Relaxed surfaces of LiCo3Ga4 (Pmmm)

Miller indices refer to the conventional cell with roughly a = 2.9 Å, b = 4.1 Å, c = 8.3 Å. A slab's termination, or an adsorbate's site, needn't be the most stable one. Unless it was free, the lattice is the bulk crystal's, which may come from another functional.

A (001) slab (12 Co, 16 Ga and 4 Li atoms), relaxed in r2SCAN with the first 16 atoms held:
32
Lattice="4.1318 0 0 0 5.6393 0 0 0 28.6988" pbc="T T F"
Ga 0 1.41 11.174
Ga 0 4.23 11.174
Co 2.066 0 11.33
Co 2.066 2.82 11.33
Li 0 0 13.343
Ga 2.066 1.41 13.343
Li 0 2.82 13.343
Ga 2.066 4.23 13.343
Co 2.066 0 15.356
Co 2.066 2.82 15.356
Ga 0 1.41 15.511
Ga 0 4.23 15.511
Co 0 0 17.506
Ga 2.066 1.41 17.506
Co 0 2.82 17.506
Ga 2.066 4.23 17.506
Ga 0 1.41 7.046
Ga 0 4.23 7.046
Co 2.066 0 7.165
Co 2.066 2.82 7.165
Co 0 0 9.212
Ga 2.066 1.41 9.178
Co 0 2.82 9.212
Ga 2.066 4.23 9.178
Co 2.066 0 19.512
Co 2.066 2.82 19.512
Ga 0 1.41 19.634
Ga 0 4.23 19.634
Ga 2.066 1.41 21.548
Ga 2.066 4.23 21.548
Li 0 0 22.525
Li 0 2.82 22.525

A (001) slab (12 Co, 16 Ga and 4 Li atoms, net moment 0.3 μB), relaxed in r2SCAN:
32
Lattice="4.1318 0 0 0 5.6393 0 0 0 30.712" pbc="T T F"
Li 0 2.496 6.767
Ga 2.066 4.342 7.247
Ga 0 1.391 9.105
Co 2.066 2.787 9.109
Ga 0 4.252 9.124
Co 2.066 0.062 9.173
Co 0 0.017 11.19
Ga 2.066 1.435 11.233
Co 0 2.836 11.184
Ga 2.066 4.24 11.172
Ga 0 1.428 13.18
Ga 0 4.246 13.167
Co 2.066 0.013 13.347
Co 2.066 2.843 13.352
Li 0 0.018 15.36
Ga 2.066 1.428 15.352
Li 0 2.837 15.352
Ga 2.066 4.248 15.36
Co 2.066 0.023 17.36
Co 2.066 2.833 17.365
Ga 0 1.427 17.545
Ga 0 4.248 17.532
Co 0 0.017 19.528
Ga 2.066 1.42 19.54
Co 0 2.837 19.522
Ga 2.066 4.255 19.479
Co 2.066 2.881 21.539
Ga 0 1.433 21.588
Ga 0 4.21 21.607
Co 2.066 5.607 21.603
Ga 2.066 1.522 23.465
Li 0 5.315 23.945

A (010) slab (18 Co, 24 Ga and 6 Li atoms), relaxed in r2SCAN with the first 16 atoms held:
48
Lattice="5.6393 0 0 2.8197 8.326 0 0 0 24.3894" pbc="T T F"
Li 0 0 11.162
Li 2.82 0 11.162
Ga 1.41 2.168 11.162
Ga 4.23 2.168 11.162
Co 2.82 4.163 11.162
Co 5.639 4.163 11.162
Ga 4.23 6.158 11.162
Ga 7.049 6.158 11.162
Ga 1.41 0 13.228
Ga 4.23 0 13.228
Co 2.82 2.013 13.228
Co 5.639 2.013 13.228
Ga 1.41 4.163 13.228
Ga 4.23 4.163 13.228
Co 2.82 6.313 13.228
Co 5.639 6.313 13.228
Li 0 0 6.181
Li 2.82 0 6.181
Ga 1.41 2.188 7.016
Ga 4.23 2.188 7.016
Ga 4.23 6.138 7.016
Ga 7.049 6.138 7.016
Co 2.82 4.163 7.139
Co 5.639 4.163 7.139
Ga 1.41 0 8.775
Ga 4.23 0 8.775
Ga 1.41 4.163 9.121
Ga 4.23 4.163 9.121
Co 2.82 2 9.178
Co 5.639 2 9.178
Co 2.82 6.326 9.178
Co 5.639 6.326 9.178
Co 2.82 4.163 15.206
Co 5.639 4.163 15.206
Ga 1.41 2.19 15.296
Ga 4.23 2.19 15.296
Ga 4.23 6.136 15.296
Ga 7.049 6.136 15.296
Li 0 0 15.508
Li 2.82 0 15.508
Co 2.82 2.025 17.268
Co 5.639 2.025 17.268
Co 2.82 6.301 17.268
Co 5.639 6.301 17.268
Ga 1.41 4.163 17.408
Ga 4.23 4.163 17.408
Ga 1.41 0 17.811
Ga 4.23 0 17.811

A (112) slab (36 Co, 48 Ga and 12 Li atoms), relaxed in r2SCAN:
96
Lattice="9.7131 0 0 -1.8781 9.8265 0 0 0 24.3076" pbc="T T F"
Li 7.991 2.918 5.956
Li 7.052 7.831 5.956
Ga 5.529 1.982 6.903
Ga 4.59 6.895 6.903
Ga 8.611 0.525 6.991
Ga 3.079 3.181 7.013
Ga 0.492 4.322 7.003
Ga 7.672 5.438 6.991
Ga 2.14 8.094 7.013
Ga -0.447 9.236 7.003
Co 5.348 4.448 7.15
Co 4.409 9.361 7.15
Co 3.483 0.715 7.177
Co 0.903 1.854 7.159
Co 2.544 5.628 7.177
Co -0.036 6.767 7.159
Ga 4.839 0.138 9.048
Li 7.156 1.302 8.972
Ga 6.777 3.759 8.955
Ga 3.9 5.051 9.048
Li 6.217 6.215 8.972
Ga 5.838 8.672 8.955
Ga 2.275 1.39 9.143
Ga -0.336 2.622 9.073
Ga 1.336 6.303 9.143
Ga -1.275 7.535 9.073
Co 0.059 0.13 9.206
Co 4.542 2.64 9.225
Co 1.774 3.839 9.163
Co -0.88 5.044 9.206
Co 3.603 7.554 9.225
Co 0.835 8.752 9.163
Ga 5.867 2.03 11.131
Co 0.978 2.054 11.141
Co 7.981 3.238 11.087
Ga 3.098 3.281 11.118
Li 5.406 4.481 11.075
Ga 4.928 6.944 11.131
Co 0.039 6.967 11.141
Ga 2.159 8.194 11.118
Co 7.042 8.151 11.087
Li 4.467 9.394 11.075
Ga 8.583 0.828 11.183
Co 3.712 0.854 11.188
Ga 0.529 4.503 11.167
Ga 7.644 5.742 11.183
Co 2.773 5.767 11.188
Ga -0.41 9.416 11.167
Ga 2.297 1.489 13.125
Co 7.167 1.464 13.12
Ga -0.302 2.728 13.14
Ga 1.358 6.402 13.125
Co 6.228 6.377 13.12
Ga -1.241 7.641 13.14
Co 0.188 0.264 13.167
Ga 5.012 0.287 13.177
Li 4.534 2.75 13.233
Ga 6.842 3.95 13.189
Co 1.96 3.993 13.22
Co -0.751 5.177 13.167
Ga 4.073 5.2 13.177
Li 3.595 7.663 13.233
Co 1.021 8.906 13.22
Ga 5.903 8.863 13.189
Co 1.107 2.187 15.101
Co 8.166 3.392 15.145
Co 5.398 4.591 15.083
Co 0.168 7.1 15.101
Co 7.227 8.305 15.145
Co 4.459 9.504 15.083
Ga 8.604 0.928 15.165
Ga 0.563 4.609 15.235
Ga 7.665 5.841 15.165
Ga -0.376 9.522 15.235
Li 3.723 1.016 15.335
Ga 6.041 2.18 15.259
Li 2.784 5.929 15.335
Ga 5.102 7.093 15.259
Ga 3.164 3.472 15.352
Ga 2.225 8.385 15.352
Co 0.263 0.464 17.149
Co 7.396 1.602 17.131
Co -0.676 5.377 17.149
Co 6.457 6.516 17.131
Co 4.592 2.783 17.158
Co 3.653 7.696 17.158
Ga 2.268 1.793 17.317
Ga -0.265 2.908 17.304
Ga 6.861 4.05 17.295
Ga 1.329 6.706 17.317
Ga -1.204 7.822 17.304
Ga 5.922 8.963 17.295
Ga 5.35 0.335 17.404
Ga 4.411 5.249 17.404
Li 1.95 4.313 18.351
Li 1.011 9.226 18.351

A (012) slab (24 Co, 32 Ga and 8 Li atoms), relaxed in r2SCAN with the first 24 atoms held:
64
Lattice="5.6393 0 0 2.8197 11.7306 0 0 0 25.7903" pbc="T T F"
Co 2.82 0.044 11.429
Co 5.639 0.044 11.429
Li 2.82 5.91 11.429
Li 5.639 5.91 11.429
Co 2.82 8.794 11.381
Co 5.639 8.794 11.381
Co 2.82 3.025 11.477
Co 5.639 3.025 11.477
Ga 1.41 1.46 12.834
Ga 4.23 1.46 12.834
Ga 1.41 4.454 12.895
Ga 4.23 4.454 12.895
Ga 4.23 10.32 12.895
Ga 7.049 10.32 12.895
Ga 4.23 7.449 12.956
Ga 7.049 7.449 12.956
Co 2.82 5.883 14.313
Co 5.639 5.883 14.313
Co 2.82 0.115 14.41
Co 5.639 0.115 14.41
Li 2.82 2.999 14.361
Li 5.639 2.999 14.361
Co 2.82 8.864 14.361
Co 5.639 8.864 14.361
Li 6.847 7.462 6.952
Li 4.21 10.043 7.077
Ga 1.402 1.39 7.224
Ga 4.215 1.47 7.227
Ga 1.332 4.482 7.308
Ga 7.03 10.238 7.26
Co 2.784 2.9 8.499
Co 5.651 2.871 8.521
Co 8.446 11.708 8.549
Co 5.628 11.707 8.556
Co 2.793 5.901 8.656
Co 5.699 5.89 8.792
Ga 4.243 7.58 9.678
Ga 4.231 4.301 9.807
Ga 7.056 7.569 9.774
Ga 4.223 10.289 9.929
Ga 1.407 1.489 10.012
Ga 4.219 1.484 10.002
Ga 1.417 4.3 9.974
Ga 7.049 10.314 10.012
Ga 1.414 4.612 15.823
Ga 4.223 7.415 15.779
Ga 7.052 7.426 15.795
Ga 7.049 10.33 15.779
Ga 4.233 10.342 15.858
Ga 4.237 4.604 15.964
Ga 1.404 1.327 16.06
Ga 4.229 1.348 16.054
Co 5.677 3.016 16.988
Co 2.801 3.019 17.123
Co 2.822 8.933 17.239
Co 5.646 8.937 17.246
Co 2.796 5.99 17.298
Co 5.641 6.034 17.272
Ga 1.309 4.374 18.482
Ga 7.068 10.438 18.521
Ga 4.223 7.485 18.553
Ga 7.049 7.471 18.57
Li 4.247 10.592 18.72
Li 4.574 1.506 18.826
